Relaxed surfaces of Mn11Ta4O21 (P-3c1)

Miller indices refer to the conventional cell with roughly a = 5.5 Å, c = 34.4 Å. A slab's termination, or an adsorbate's site, needn't be the most stable one. Unless it was free, the lattice is the bulk crystal's, which may come from another functional.

A (0001) slab (22 Mn, 42 O and 8 Ta atoms), relaxed in r2SCAN+U with the first 60 atoms held:
72
Lattice="5.374 0 0 -2.687 4.654 0 0 0 48.1097" pbc="T T F"
O 3.885 0 9.373
O 0.745 1.29 9.373
O -1.942 3.364 9.373
Mn 2.687 1.551 10.173
Ta 0 0 10.897
O 1.708 0.146 11.72
O 4.394 1.406 11.72
O 1.96 3.102 11.72
Mn 0 3.103 12.524
Mn 2.687 1.551 13.287
O 0.83 1.77 14.237
O -1.57 3.05 14.237
O 0.739 4.488 14.237
Mn 0 0 14.878
Ta 0 3.103 15.453
O -0.696 1.634 16.622
O 1.62 3.235 16.622
O -0.924 4.44 16.622
Mn 2.687 1.551 17.185
Mn 0 0 17.866
Mn 0 3.103 18.548
O 3.611 0.214 19.111
O 1.067 1.419 19.111
O 3.383 3.02 19.111
Ta 2.687 1.551 20.28
Mn 0 0 20.855
O 1.948 0.166 21.496
O 4.257 1.604 21.496
O 1.857 2.885 21.496
Mn 0 3.103 22.446
Mn 2.687 1.551 23.209
O 0.727 1.552 24.013
O -1.707 3.248 24.013
O 0.979 4.508 24.013
Ta 0 0 24.836
Mn 0 3.103 25.559
O 1.489 0 26.36
O -0.745 1.29 26.36
O 1.942 3.364 26.36
Mn 2.687 1.551 27.16
Ta 0 0 27.884
O 3.666 0.146 28.706
O 0.98 1.406 28.706
O 3.414 3.102 28.706
Mn 0 3.103 29.51
Mn 2.687 1.551 30.274
O -0.83 1.77 31.224
O 1.57 3.05 31.224
O -0.739 4.488 31.224
Mn 0 0 31.864
Ta 0 3.103 32.44
O 0.696 1.634 33.608
O -1.62 3.235 33.608
O 0.924 4.44 33.608
Mn 2.687 1.551 34.172
Mn 0 0 34.853
Mn 0 3.103 35.534
O 1.763 0.214 36.098
O 4.307 1.419 36.098
O 1.991 3.02 36.098
Mn 2.683 1.549 6.684
O -0.763 1.517 7.037
O 1.749 3.235 7.042
O -0.994 4.551 7.039
Ta 2.685 4.653 7.869
Mn -0.003 3.101 8.423
Ta 2.689 1.551 37.338
Mn -2.685 4.653 37.679
O 3.488 0.151 38.438
O 1.076 1.559 38.438
O 3.501 2.943 38.44
Mn 0.002 3.103 38.924

A (0001) slab (22 Mn, 42 O and 8 Ta atoms), relaxed in r2SCAN+U with the first 21 atoms held:
72
Lattice="5.374 0 0 -2.687 4.654 0 0 0 48.1097" pbc="T T F"
Mn 2.683 1.549 6.685
O -0.763 1.517 7.038
O 1.749 3.235 7.043
O -0.994 4.551 7.04
Ta 2.685 4.653 7.87
Mn -0.003 3.101 8.424
O 3.885 0 9.374
O 0.745 1.29 9.374
O -1.942 3.364 9.374
Mn 2.687 1.551 10.175
Ta 0 0 10.898
O 1.708 0.146 11.721
O 4.394 1.406 11.721
O 1.96 3.102 11.721
Mn 0 3.103 12.525
Mn 2.687 1.551 13.288
O 0.83 1.77 14.238
O -1.57 3.05 14.238
O 0.739 4.488 14.238
Mn 0 0 14.879
Ta 0 3.103 15.454
O -0.695 1.633 16.622
O 1.624 3.233 16.618
O -0.924 4.435 16.628
Mn 2.687 1.55 17.187
Mn 5.369 0 17.867
Mn -0.009 3.103 18.548
O 3.6 0.22 19.103
O 1.054 1.42 19.119
O 3.373 3.023 19.116
Ta 2.678 1.551 20.281
Mn 2.681 4.652 20.855
O 1.942 0.165 21.497
O 4.249 1.6 21.496
O 1.848 2.883 21.497
Mn -0.008 3.099 22.446
Mn 2.68 1.548 23.211
O 0.72 1.551 24.016
O -1.714 3.247 24.011
O 0.973 4.505 24.016
Ta 2.681 4.652 24.837
Mn -0.006 3.1 25.56
O 4.622 1.287 26.36
O 1.937 3.363 26.361
O -1.203 4.65 26.36
Mn 2.68 1.549 27.162
Ta 2.68 4.651 27.884
O 3.661 0.144 28.708
O 0.978 1.402 28.703
O 3.408 3.101 28.708
Mn -0.005 3.098 29.506
Mn 2.683 1.547 30.282
O -0.83 1.767 31.22
O 1.563 3.05 31.222
O -0.748 4.482 31.219
Mn 2.681 4.65 31.851
Ta -0.005 3.102 32.436
O 0.697 1.645 33.619
O -1.625 3.228 33.611
O 0.911 4.442 33.612
Mn 2.683 1.551 34.28
Mn 5.37 0 34.818
Mn -0.002 3.103 35.473
O 1.778 0.219 36.114
O 4.298 1.433 36.117
O 1.981 3.004 36.115
Ta 2.686 1.553 37.383
Mn -0.001 0.002 37.651
O 3.5 0.156 38.463
O 1.069 1.547 38.461
O 3.488 2.957 38.461
Mn -0.001 3.105 38.914

A (0001) slab with H2O added as an adsorbate (2 H, 22 Mn, 43 O and 8 Ta atoms), relaxed in r2SCAN+U with the first 22 atoms held:
75
Lattice="5.374 0 0 -2.687 4.654 0 0 0 48.1097" pbc="T T F"
Mn 0.002 3.103 6.685
O 3.488 0.151 7.17
O 1.076 1.559 7.17
O 3.501 2.943 7.169
Mn -2.685 4.653 7.929
Ta 2.689 1.551 8.27
O 1.763 0.214 9.511
O 4.307 1.419 9.511
O 1.991 3.02 9.511
Mn 0 3.103 10.074
Mn 0 0 10.755
Mn 2.687 1.551 11.437
O 0.696 1.634 12
O -1.62 3.235 12
O 0.924 4.44 12
Ta 0 3.103 13.169
Mn 0 0 13.744
O -0.83 1.77 14.385
O 1.57 3.05 14.385
O -0.739 4.488 14.385
Mn 2.687 1.551 15.335
Mn 0 3.103 16.098
O 3.666 0.147 16.902
O 0.983 1.407 16.906
O 3.415 3.104 16.901
Ta -0.001 0.001 17.725
Mn 2.687 1.553 18.448
O -0.745 1.29 19.249
O 1.944 3.367 19.249
O -1.196 4.653 19.249
Mn 0.002 3.103 20.05
Ta 0.002 0.001 20.773
O 0.729 1.555 21.594
O -1.706 3.25 21.599
O 0.98 4.508 21.593
Mn 2.689 1.55 22.4
Mn 0.002 3.103 23.163
O 1.953 0.168 24.114
O 4.259 1.603 24.114
O 1.858 2.887 24.114
Mn 0.005 0.002 24.755
Ta 2.689 1.554 25.329
O 3.61 0.225 26.51
O 1.064 1.423 26.491
O 3.384 3.026 26.494
Mn 0.002 3.106 27.063
Mn 0.009 0.002 27.743
Mn 2.702 1.55 28.423
O -0.68 1.634 28.991
O 1.64 3.234 28.993
O -0.909 4.435 28.982
Ta 0.018 3.104 30.158
Mn 0.017 0.002 30.73
O 0.848 1.772 31.371
O -1.551 3.056 31.377
O 0.756 4.49 31.371
Mn 2.705 1.554 32.316
Mn 0.015 3.105 33.092
O 1.73 0.164 33.886
O 4.418 1.398 33.884
O 1.978 3.104 33.888
Ta -2.661 4.648 34.71
Mn 2.713 1.544 35.424
O -1.865 3.346 36.194
O 0.759 1.289 36.255
O 1.231 4.652 36.253
Mn 0.055 3.079 37.162
Ta -2.627 4.605 37.729
O 1.844 3.127 38.457
O -0.921 4.476 38.524
O -0.68 1.374 38.782
Mn 2.726 1.469 39.164
H 0.428 1.58 40.118
O 1.179 1.672 40.767
H 1.151 2.607 40.999

A (0001) slab with H2O added as an adsorbate (2 H, 22 Mn, 43 O and 8 Ta atoms), relaxed in r2SCAN+U with the first 21 atoms held:
75
Lattice="5.374 0 0 -2.687 4.654 0 0 0 48.1097" pbc="T T F"
Mn 2.683 1.549 6.685
O -0.763 1.517 7.038
O 1.749 3.235 7.043
O -0.994 4.551 7.04
Ta 2.685 4.653 7.87
Mn -0.003 3.101 8.424
O 3.885 0 9.374
O 0.745 1.29 9.374
O -1.942 3.364 9.374
Mn 2.687 1.551 10.175
Ta 0 0 10.898
O 1.708 0.146 11.721
O 4.394 1.406 11.721
O 1.96 3.102 11.721
Mn 0 3.103 12.525
Mn 2.687 1.551 13.288
O 0.83 1.77 14.238
O -1.57 3.05 14.238
O 0.739 4.488 14.238
Mn 0 0 14.879
Ta 0 3.103 15.454
O -0.695 1.632 16.622
O 1.623 3.232 16.62
O -0.925 4.436 16.626
Mn 2.688 1.549 17.187
Mn 2.686 4.653 17.867
Mn -0.003 3.101 18.548
O 3.607 0.217 19.105
O 1.063 1.419 19.116
O 3.38 3.022 19.117
Ta 2.686 1.548 20.282
Mn 2.689 4.648 20.854
O 1.949 0.161 21.497
O 4.257 1.597 21.495
O 1.856 2.88 21.498
Mn 0 3.096 22.447
Mn 2.69 1.544 23.21
O 0.733 1.546 24.018
O -1.702 3.242 24.012
O 0.984 4.5 24.017
Ta -2.683 4.647 24.838
Mn 0.006 3.093 25.562
O 4.634 1.28 26.362
O 1.951 3.355 26.361
O -1.19 4.642 26.363
Mn 2.693 1.54 27.165
Ta -2.679 4.643 27.885
O 3.674 0.135 28.706
O 0.989 1.394 28.709
O 3.418 3.094 28.715
Mn 0.009 3.092 29.514
Mn 2.695 1.536 30.283
O -0.821 1.743 31.222
O 1.575 3.036 31.236
O -0.719 4.46 31.215
Mn -2.662 4.63 31.828
Ta 0.002 3.072 32.448
O 0.703 1.593 33.588
O -1.645 3.204 33.58
O 0.876 4.387 33.678
Mn 2.679 1.539 34.271
Mn 2.693 4.626 34.8
Mn 0.031 3.12 35.517
O 1.766 0.214 36.137
O 4.336 1.417 36.075
O 2.014 2.949 36.122
Ta 2.787 1.529 37.372
Mn -2.562 4.638 37.633
O 3.602 0.071 38.341
O 3.626 2.91 38.409
O 1.214 1.476 38.635
Mn 0.108 3.073 39.114
H 1.688 0.504 39.979
O -0.659 4.51 40.664
H 2.765 0.328 41.066

A (0001) slab with NH3 added as an adsorbate (3 H, 22 Mn, 1 N, 42 O and 8 Ta atoms), relaxed in r2SCAN+U with the first 22 atoms held:
76
Lattice="5.374 0 0 -2.687 4.654 0 0 0 48.1097" pbc="T T F"
Mn 0.002 3.103 6.685
O 3.488 0.151 7.17
O 1.076 1.559 7.17
O 3.501 2.943 7.169
Mn -2.685 4.653 7.929
Ta 2.689 1.551 8.27
O 1.763 0.214 9.511
O 4.307 1.419 9.511
O 1.991 3.02 9.511
Mn 0 3.103 10.074
Mn 0 0 10.755
Mn 2.687 1.551 11.437
O 0.696 1.634 12
O -1.62 3.235 12
O 0.924 4.44 12
Ta 0 3.103 13.169
Mn 0 0 13.744
O -0.83 1.77 14.385
O 1.57 3.05 14.385
O -0.739 4.488 14.385
Mn 2.687 1.551 15.335
Mn 0 3.103 16.098
O 3.666 0.147 16.902
O 0.983 1.407 16.906
O 3.415 3.105 16.901
Ta -0.001 0.001 17.725
Mn 2.686 1.554 18.448
O 1.49 0 19.25
O 4.628 1.291 19.249
O 1.943 3.368 19.249
Mn 0 3.105 20.05
Ta 0 0.003 20.773
O 0.727 1.556 21.594
O -1.708 3.251 21.598
O 0.979 4.51 21.593
Mn 2.687 1.552 22.399
Mn -0.001 3.105 23.163
O 1.949 0.169 24.114
O 4.256 1.605 24.113
O 1.856 2.888 24.113
Mn 0.001 0.003 24.756
Ta 2.686 1.556 25.329
O 3.609 0.225 26.506
O 1.062 1.426 26.492
O 3.382 3.028 26.494
Mn -0.001 3.109 27.062
Mn 0.005 0.004 27.743
Mn 2.697 1.553 28.422
O -0.686 1.636 28.991
O 1.634 3.236 28.993
O -0.913 4.438 28.98
Ta 0.011 3.106 30.156
Mn 0.009 0.005 30.732
O 0.841 1.774 31.37
O -1.557 3.059 31.375
O 0.749 4.492 31.371
Mn 2.698 1.557 32.314
Mn 0.008 3.11 33.092
O 1.721 0.165 33.886
O 4.41 1.402 33.882
O 1.974 3.109 33.885
Ta 0.016 0 34.71
Mn 2.705 1.55 35.417
O 3.905 0.003 36.247
O -1.882 3.353 36.205
O 0.755 1.297 36.252
Mn 0.039 3.089 37.173
Ta -2.64 4.624 37.729
O 1.814 3.167 38.487
O -0.944 4.495 38.548
O -0.692 1.421 38.729
Mn 2.73 1.497 39.12
H 0.514 1.695 40.25
N 1.336 1.728 40.872
H 1.348 2.649 41.291
H 1.214 1.038 41.601

A (0001) slab with NH3 added as an adsorbate (3 H, 22 Mn, 1 N, 42 O and 8 Ta atoms), relaxed in r2SCAN+U with the first 21 atoms held:
76
Lattice="5.374 0 0 -2.687 4.654 0 0 0 48.1097" pbc="T T F"
Mn 2.683 1.549 6.685
O -0.763 1.517 7.038
O 1.749 3.235 7.043
O -0.994 4.551 7.04
Ta 2.685 4.653 7.87
Mn -0.003 3.101 8.424
O 3.885 0 9.374
O 0.745 1.29 9.374
O -1.942 3.364 9.374
Mn 2.687 1.551 10.175
Ta 0 0 10.898
O 1.708 0.146 11.721
O 4.394 1.406 11.721
O 1.96 3.102 11.721
Mn 0 3.103 12.525
Mn 2.687 1.551 13.288
O 0.83 1.77 14.238
O -1.57 3.05 14.238
O 0.739 4.488 14.238
Mn 0 0 14.879
Ta 0 3.103 15.454
O -0.695 1.634 16.623
O 1.623 3.233 16.618
O -0.925 4.436 16.627
Mn 2.687 1.55 17.187
Mn 5.37 0 17.867
Mn -0.009 3.102 18.549
O 3.601 0.219 19.104
O 1.056 1.42 19.117
O 3.374 3.023 19.116
Ta 2.679 1.55 20.281
Mn 2.681 4.65 20.855
O 1.942 0.164 21.497
O 4.25 1.599 21.495
O 1.849 2.882 21.497
Mn -0.008 3.098 22.447
Mn 2.68 1.546 23.211
O 0.721 1.549 24.017
O -1.714 3.245 24.011
O 0.973 4.503 24.015
Ta 2.681 4.649 24.837
Mn -0.006 3.097 25.561
O 4.622 1.283 26.36
O 1.938 3.359 26.36
O -1.203 4.647 26.361
Mn 2.68 1.545 27.164
Ta 2.681 4.647 27.884
O 3.66 0.14 28.706
O 0.977 1.398 28.706
O 3.406 3.097 28.711
Mn -0.005 3.096 29.511
Mn 2.681 1.542 30.282
O -0.835 1.755 31.219
O 1.56 3.043 31.228
O -0.739 4.471 31.216
Mn 2.69 4.64 31.825
Ta -0.011 3.085 32.445
O 0.693 1.615 33.598
O -1.645 3.213 33.595
O 0.88 4.412 33.649
Mn 2.671 1.546 34.28
Mn 2.679 4.638 34.795
Mn 0.008 3.116 35.508
O 1.762 0.222 36.127
O 4.316 1.421 36.092
O 1.994 2.972 36.12
Ta 2.744 1.539 37.382
Mn -2.616 4.65 37.614
O 3.563 0.106 38.39
O 3.569 2.935 38.422
O 1.159 1.498 38.585
Mn 0.072 3.074 39.087
H 1.686 0.426 40.117
N -0.708 4.34 40.776
H -1.539 4.008 41.249
H 2.591 0.112 41.46

A (0001) slab (22 Mn, 42 O and 8 Ta atoms), relaxed in r2SCAN+U with the first 22 atoms held:
72
Lattice="5.374 0 0 -2.687 4.654 0 0 0 48.1097" pbc="T T F"
Mn 0.002 3.103 6.685
O 3.488 0.151 7.17
O 1.076 1.559 7.17
O 3.501 2.943 7.169
Mn -2.685 4.653 7.929
Ta 2.689 1.551 8.27
O 1.763 0.214 9.511
O 4.307 1.419 9.511
O 1.991 3.02 9.511
Mn 0 3.103 10.074
Mn 0 0 10.755
Mn 2.687 1.551 11.437
O 0.696 1.634 12
O -1.62 3.235 12
O 0.924 4.44 12
Ta 0 3.103 13.169
Mn 0 0 13.744
O -0.83 1.77 14.385
O 1.57 3.05 14.385
O -0.739 4.488 14.385
Mn 2.687 1.551 15.335
Mn 0 3.103 16.098
O 3.666 0.147 16.902
O 0.983 1.406 16.906
O 3.415 3.104 16.901
Ta -0.001 0.001 17.725
Mn 2.686 1.552 18.448
O 4.629 1.289 19.249
O 1.944 3.366 19.248
O -1.197 4.653 19.249
Mn 0.001 3.103 20.049
Ta 0.002 0 20.772
O 0.728 1.553 21.593
O -1.707 3.249 21.597
O 0.98 4.507 21.593
Mn 2.689 1.549 22.398
Mn 0.001 3.101 23.163
O 1.951 0.166 24.112
O 4.259 1.601 24.112
O 1.858 2.884 24.112
Mn -2.683 4.653 24.754
Ta 2.689 1.552 25.327
O 3.611 0.221 26.505
O 1.065 1.421 26.49
O 3.384 3.023 26.493
Mn 0.002 3.104 27.061
Mn -2.679 4.653 27.742
Mn 2.701 1.548 28.419
O -0.682 1.63 28.988
O 1.638 3.231 28.992
O -0.908 4.432 28.977
Ta 0.014 3.101 30.154
Mn -2.675 4.653 30.731
O 0.844 1.769 31.37
O -1.555 3.052 31.37
O 0.751 4.487 31.37
Mn 2.702 1.553 32.309
Mn 0.013 3.104 33.094
O 1.716 0.15 33.886
O 4.408 1.399 33.881
O 1.979 3.105 33.884
Ta 0.013 0 34.719
Mn 2.7 1.553 35.392
O 0.761 1.303 36.238
O -1.919 3.358 36.238
O 1.197 4.653 36.238
Mn 0.014 3.103 37.197
Ta 0.015 0.001 37.739
O -0.744 1.515 38.575
O 1.766 3.24 38.57
O -0.98 4.553 38.573
Mn 2.699 1.553 38.912
